Relaxed structures from a DFT study of anatase TiO2 with 2 La for Ti and 1 O vacancy in 16 formula units; lowest arrangement found, stress-free

They can include metastable forms, forms that only their symmetry keeps from distorting, and reference structures, such as a clean host or a free molecule. Many lattices were held, and may come from another functional. Learned potentials proposed many of the starting structures, and made any amorphous part.

A crystal, started in the anatase structure (La2Ti14O31), loosely relaxed in PBEsol with the lattice free:
{"group": "Pm", "cell": {"a": 7.644, "b": 7.406, "c": 10.212, "beta": 95.92}, "sites": [["La", "1b", 0.1363, 0.5, 0.0242], ["La", "1b", 0.6461, 0.5, 0.0725], ["O", "1a", 0.0043, 0, 0.7805], ["O", "1a", 0.2339, 0, 0.5367], ["O", "1a", 0.2687, 0, 0.9303], ["O", "1a", 0.4286, 0, 0.2589], ["O", "1a", 0.5069, 0, 0.782], ["O", "1a", 0.7433, 0, 0.5409], ["O", "1a", 0.7691, 0, 0.9326], ["O", "1a", 0.9193, 0, 0.2501], ["O", "1b", 0.0633, 0.5, 0.7789], ["O", "1b", 0.2602, 0.5, 0.5346], ["O", "1b", 0.3946, 0.5, 0.8928], ["O", "1b", 0.4053, 0.5, 0.1983], ["O", "1b", 0.7524, 0.5, 0.5366], ["O", "1b", 0.8087, 0.5, 0.9049], ["O", "1b", 0.9438, 0.5, 0.199], ["O", "2c", 0.0281, 0.2098, 0.0687], ["O", "2c", 0.2093, 0.26, 0.3042], ["O", "2c", 0.2719, 0.2471, 0.6915], ["O", "2c", 0.4849, 0.2492, 0.4561], ["O", "2c", 0.5198, 0.2041, 0.0754], ["O", "2c", 0.7086, 0.2839, 0.2988], ["O", "2c", 0.7515, 0.256, 0.6948], ["O", "2c", 0.9824, 0.2535, 0.4559], ["Ti", "1a", 0.0217, 0, 0.9757], ["Ti", "1a", 0.2517, 0, 0.7386], ["Ti", "1a", 0.5228, 0, 0.9783], ["Ti", "1a", 0.7472, 0, 0.7385], ["Ti", "1b", 0.2831, 0.5, 0.7326], ["Ti", "1b", 0.826, 0.5, 0.7356], ["Ti", "2c", 0.2363, 0.2496, 0.4943], ["Ti", "2c", 0.4542, 0.2413, 0.2646], ["Ti", "2c", 0.735, 0.2528, 0.4939], ["Ti", "2c", 0.961, 0.2423, 0.2638]]}

A crystal, started in the anatase structure (2 La, 31 O and 14 Ti atoms), loosely relaxed in PBEsol with the lattice free:
47
Lattice="7.6216 -0.0068 0.0074 -0.007 7.5949 0.0743 0.0086 0.0976 10.2122" pbc="T T T"
La 0.021 0.103 0.104
O 3.815 1.733 0.197
O 0.012 2.341 1.126
O 0.007 5.297 1.097
O 3.821 4.045 1.819
O 3.825 7.12 1.834
La 3.82 1.784 2.505
O 0.012 7.607 2.624
Ti 3.822 5.581 2.783
Ti 0.009 5.821 2.963
Ti 0.012 1.78 3.088
O 1.882 5.56 3.248
O 5.758 5.556 3.254
O 1.75 2.308 3.366
O 5.892 2.296 3.374
O 3.818 5.643 4.754
O 0.009 5.68 4.869
O 0.013 1.717 4.976
O 3.819 1.872 4.965
Ti 1.949 1.971 5.322
Ti 5.666 1.962 5.325
Ti 1.94 5.708 5.281
Ti 5.688 5.705 5.288
O 1.974 7.564 5.623
O 5.674 7.56 5.627
O 1.885 3.809 5.715
O 5.752 3.805 5.718
O 1.968 5.666 7.239
O 5.696 5.662 7.245
O 1.842 1.908 7.254
O 5.817 1.906 7.255
Ti 1.979 7.544 7.626
Ti 5.835 7.541 7.633
Ti 1.926 3.761 7.724
Ti 5.75 3.758 7.723
O 3.831 0.122 7.867
O 0.023 7.568 7.931
O 3.83 3.705 8.054
O 0.02 3.847 8.196
O 2 7.493 9.541
O 5.666 7.527 9.535
O 1.884 3.796 9.708
O 5.777 3.781 9.712
Ti 3.83 7.662 9.932
Ti 3.833 3.996 10.031
O 3.847 5.704 9.952
Ti 0.018 3.894 10.208

A crystal, started in the anatase structure (2 La, 31 O and 14 Ti atoms), relaxed in PBEsol with the lattice free:
47
Lattice="7.6672 0.0028 0.0963 0.003 7.5629 0.0102 0.1193 0.0124 9.7483" pbc="T T T"
O 0.139 1.899 0.349
O 0.053 5.678 0.333
O 3.889 5.678 0.316
O 3.917 1.901 0.368
O 7.523 0.04 1.977
O 3.929 0.107 1.964
O 3.902 3.691 1.956
O 7.528 3.759 1.982
Ti 7.245 5.68 2.307
Ti 3.84 1.9 2.476
Ti 7.673 1.9 2.509
La 3.147 5.683 2.658
O 1.94 1.886 2.896
O 5.781 1.905 2.956
O 5.704 5.678 3.305
O 0.912 5.678 3.353
O 3.865 1.899 4.492
O 7.681 1.903 4.475
Ti 5.8 1.9 4.892
O 3.558 5.685 4.929
Ti 1.95 1.891 4.964
Ti 5.237 5.684 5.124
O 5.875 3.826 5.392
O 5.877 7.539 5.396
O 1.784 0.11 5.5
O 1.796 3.679 5.497
La 0.601 5.671 5.643
O 6.002 1.899 6.927
O 2.284 1.89 7.039
O 6.019 5.682 6.979
O 2.185 5.683 7.261
Ti 5.996 0.055 7.423
Ti 2.267 3.715 7.41
Ti 5.988 3.734 7.424
Ti 2.278 7.561 7.425
O 0.216 3.857 7.685
O 0.216 7.5 7.698
O 4.111 0.011 7.766
O 4.106 3.799 7.76
O 2.129 0.057 9.368
O 5.978 0.075 9.362
O 2.127 3.758 9.364
O 5.977 3.759 9.362
Ti 0.25 0.061 9.67
Ti 0.253 3.771 9.67
Ti 4.105 0.099 9.783
Ti 4.105 3.875 9.777

A crystal, started in the anatase structure (2 La, 31 O and 14 Ti atoms), relaxed in r2SCAN+rVV10 with the lattice free:
47
Lattice="7.6892 0.0027 0.0723 0.0028 7.5666 0.0097 0.0896 0.0118 9.7132" pbc="T T T"
O 0.161 1.9 0.338
O 0.07 5.682 0.328
O 3.94 5.682 0.294
O 3.958 1.903 0.359
O 7.53 0.042 1.946
O 3.895 3.698 1.95
O 3.924 0.106 1.955
O 7.537 3.76 1.951
Ti 7.215 5.684 2.264
Ti 3.846 1.904 2.455
Ti 7.687 1.902 2.477
La 3.075 5.69 2.622
O 1.935 1.887 2.874
O 5.785 1.907 2.923
O 5.673 5.681 3.25
O 0.846 5.681 3.349
O 7.694 1.903 4.44
O 3.87 1.899 4.475
Ti 1.936 1.891 4.936
Ti 5.798 1.9 4.854
O 3.543 5.686 4.899
Ti 5.219 5.685 5.074
O 5.885 3.833 5.345
O 5.887 7.536 5.347
O 1.796 0.105 5.463
O 1.807 3.685 5.462
La 0.56 5.673 5.632
O 5.999 1.899 6.887
O 5.988 5.684 6.948
O 2.237 1.891 7.024
O 2.172 5.685 7.245
Ti 5.988 0.054 7.381
Ti 2.26 3.719 7.374
Ti 5.981 3.734 7.384
Ti 2.271 7.563 7.388
O 4.102 0.029 7.72
O 4.098 3.782 7.717
O 0.197 3.857 7.653
O 0.196 7.504 7.664
O 2.124 0.048 9.343
O 5.98 0.072 9.314
O 2.122 3.769 9.339
O 5.98 3.761 9.315
Ti 0.245 0.061 9.631
Ti 0.248 3.772 9.633
Ti 4.109 0.09 9.742
Ti 4.109 3.871 9.738

A crystal, started in the anatase structure (La2Ti14O31), relaxed in LDA with the lattice free:
{"group": "Pm", "cell": {"a": 7.598, "b": 7.495, "c": 9.661, "beta": 91.29}, "sites": [["La", "1a", 0.0664, 0, 0.4222], ["La", "1a", 0.4013, 0, 0.7327], ["O", "1a", 0.007, 0, 0.967], ["O", "1a", 0.1086, 0, 0.6571], ["O", "1a", 0.2755, 0, 0.2588], ["O", "1a", 0.4521, 0, 0.4992], ["O", "1a", 0.5078, 0, 0.9738], ["O", "1a", 0.7331, 0, 0.67], ["O", "1a", 0.7715, 0, 0.2915], ["O", "1b", 0.0204, 0.5, 0.9643], ["O", "1b", 0.249, 0.5, 0.7063], ["O", "1b", 0.2863, 0.5, 0.2818], ["O", "1b", 0.4978, 0.5, 0.5436], ["O", "1b", 0.5105, 0.5, 0.9657], ["O", "1b", 0.7495, 0.5, 0.7049], ["O", "1b", 0.7734, 0.5, 0.2979], ["O", "1b", 0.9957, 0.5, 0.5508], ["O", "2c", 0.0169, 0.239, 0.2124], ["O", "2c", 0.2248, 0.2631, 0.4391], ["O", "2c", 0.2642, 0.2549, 0.0414], ["O", "2c", 0.5095, 0.2617, 0.8034], ["O", "2c", 0.5242, 0.251, 0.209], ["O", "2c", 0.7582, 0.2446, 0.4554], ["O", "2c", 0.7661, 0.2576, 0.0471], ["O", "2c", 0.9769, 0.2538, 0.8067], ["Ti", "1a", 0.6722, 0, 0.4819], ["Ti", "1a", 0.9366, 0, 0.774], ["Ti", "1b", 0.2463, 0.5, 0.4938], ["Ti", "1b", 0.4987, 0.5, 0.7522], ["Ti", "1b", 0.748, 0.5, 0.5059], ["Ti", "1b", 0.9982, 0.5, 0.7528], ["Ti", "2c", 0.0184, 0.2544, 0.0083], ["Ti", "2c", 0.2841, 0.2538, 0.2431], ["Ti", "2c", 0.5208, 0.2499, 0.0017], ["Ti", "2c", 0.7696, 0.2566, 0.2465]]}
